Relaxed surfaces of W2VO6 (P42/mnm)

Miller indices refer to the conventional cell with roughly a = 4.7 Å, c = 8.6 Å. A slab's termination, or an adsorbate's site, needn't be the most stable one. Unless it was free, the lattice is the bulk crystal's, which may come from another functional.

A (110) slab with H added as an adsorbate (1 H, 36 O, 6 V and 12 W atoms, net moment 2.8 μB), relaxed in RPBE with the first 33 atoms held:
55
Lattice="6.8403 0 0 0 8.5964 0 0 0 24.5826" pbc="T T F"
O 0 0 6.057
O 0 2.837 6.291
O 0 5.759 6.291
V 0 4.298 7.241
O 2.084 4.298 7.208
O 4.757 4.298 7.208
W 0 1.289 7.544
O 2.051 1.495 7.47
O 4.789 1.495 7.47
O 2.051 7.101 7.47
O 4.789 7.101 7.47
W 0 7.307 7.544
V 3.42 0 7.674
W 3.42 2.931 7.768
W 3.42 5.666 7.768
O 0 2.844 9.029
O 0 5.753 9.029
O 0 0 9.087
O 3.42 0 9.54
O 3.42 2.822 9.597
O 3.42 5.775 9.597
V 0 0 11.041
W 3.42 1.316 11.041
O 1.444 1.476 11.041
O 5.396 1.476 11.041
W 0 2.983 11.041
O 1.501 4.298 11.041
V 3.42 4.298 11.041
O 5.339 4.298 11.041
W 0 5.614 11.041
O 1.444 7.12 11.041
O 5.396 7.12 11.041
W 3.42 7.281 11.041
O 3.42 2.814 12.376
O 3.42 5.742 12.434
O 3.42 0 12.562
O 0 0.002 12.996
O 0 2.833 12.978
O 0 5.776 13.008
W 3.42 5.627 14.289
V 3.42 0.065 14.416
W 3.42 3.075 14.427
W 0 1.323 14.482
O 2.007 1.53 14.514
O 4.833 1.53 14.514
O 1.898 4.349 14.515
O 4.942 4.349 14.515
W 0 7.319 14.528
O 2.042 7.128 14.566
O 4.798 7.128 14.566
V 0 4.339 14.759
O 0 2.915 15.713
O 0 5.76 15.763
O 0 0.02 15.979
H 3.42 3.021 16.179

A (110) slab (36 O, 6 V and 12 W atoms, net moment 2.2 μB), relaxed in RPBE with the first 33 atoms held:
54
Lattice="6.8403 0 0 0 8.5964 0 0 0 24.5826" pbc="T T F"
O 0 0 6.057
O 0 2.837 6.291
O 0 5.759 6.291
V 0 4.298 7.241
O 2.084 4.298 7.208
O 4.757 4.298 7.208
W 0 1.289 7.544
O 2.051 1.495 7.47
O 4.789 1.495 7.47
O 2.051 7.101 7.47
O 4.789 7.101 7.47
W 0 7.307 7.544
V 3.42 0 7.674
W 3.42 2.931 7.768
W 3.42 5.666 7.768
O 0 2.844 9.029
O 0 5.753 9.029
O 0 0 9.087
O 3.42 0 9.54
O 3.42 2.822 9.597
O 3.42 5.775 9.597
V 0 0 11.041
W 3.42 1.316 11.041
O 1.444 1.476 11.041
O 5.396 1.476 11.041
W 0 2.983 11.041
O 1.501 4.298 11.041
V 3.42 4.298 11.041
O 5.339 4.298 11.041
W 0 5.614 11.041
O 1.444 7.12 11.041
O 5.396 7.12 11.041
W 3.42 7.281 11.041
O 3.42 2.839 12.438
O 3.42 5.757 12.438
O 3.42 0 12.568
O 0 0 12.988
O 0 2.828 13.025
O 0 5.769 13.023
W 3.42 2.987 14.286
W 3.42 5.608 14.286
V 3.42 0 14.418
W 0 1.291 14.521
W 0 7.304 14.522
O 2.047 1.51 14.584
O 4.793 1.51 14.584
O 2.047 7.085 14.583
O 4.793 7.085 14.583
O 1.973 4.298 14.694
O 4.868 4.298 14.694
V 0 4.297 14.855
O 0 2.851 15.798
O 0 5.744 15.797
O 0 -0.001 16.007

A (110) slab with N added as an adsorbate (1 N, 36 O, 6 V and 12 W atoms, net moment 1 μB), relaxed in RPBE with the first 33 atoms held:
55
Lattice="6.8403 0 0 0 8.5964 0 0 0 24.5826" pbc="T T F"
O 0 0 6.057
O 0 2.837 6.291
O 0 5.759 6.291
V 0 4.298 7.241
O 2.084 4.298 7.208
O 4.757 4.298 7.208
W 0 1.289 7.544
O 2.051 1.495 7.47
O 4.789 1.495 7.47
O 2.051 7.101 7.47
O 4.789 7.101 7.47
W 0 7.307 7.544
V 3.42 0 7.674
W 3.42 2.931 7.768
W 3.42 5.666 7.768
O 0 2.844 9.029
O 0 5.753 9.029
O 0 0 9.087
O 3.42 0 9.54
O 3.42 2.822 9.597
O 3.42 5.775 9.597
V 0 0 11.041
W 3.42 1.316 11.041
O 1.444 1.476 11.041
O 5.396 1.476 11.041
W 0 2.983 11.041
O 1.501 4.298 11.041
V 3.42 4.298 11.041
O 5.339 4.298 11.041
W 0 5.614 11.041
O 1.444 7.12 11.041
O 5.396 7.12 11.041
W 3.42 7.281 11.041
O 3.42 2.86 12.446
O 3.42 5.737 12.446
O 3.42 0 12.513
O 0 0 12.983
O 0 2.847 13.025
O 0 5.75 13.025
W 3.42 2.904 14.284
W 3.42 5.692 14.284
W 0 1.29 14.521
O 2.032 1.526 14.535
O 4.809 1.526 14.535
O 2.032 7.071 14.535
O 4.809 7.071 14.535
W 0 7.306 14.521
V 0 4.298 14.842
O 2.095 4.298 14.826
O 4.745 4.298 14.826
V 3.42 0 14.975
O 0 2.843 15.776
O 0 5.754 15.776
O 0 0 15.993
N 3.42 0 16.534
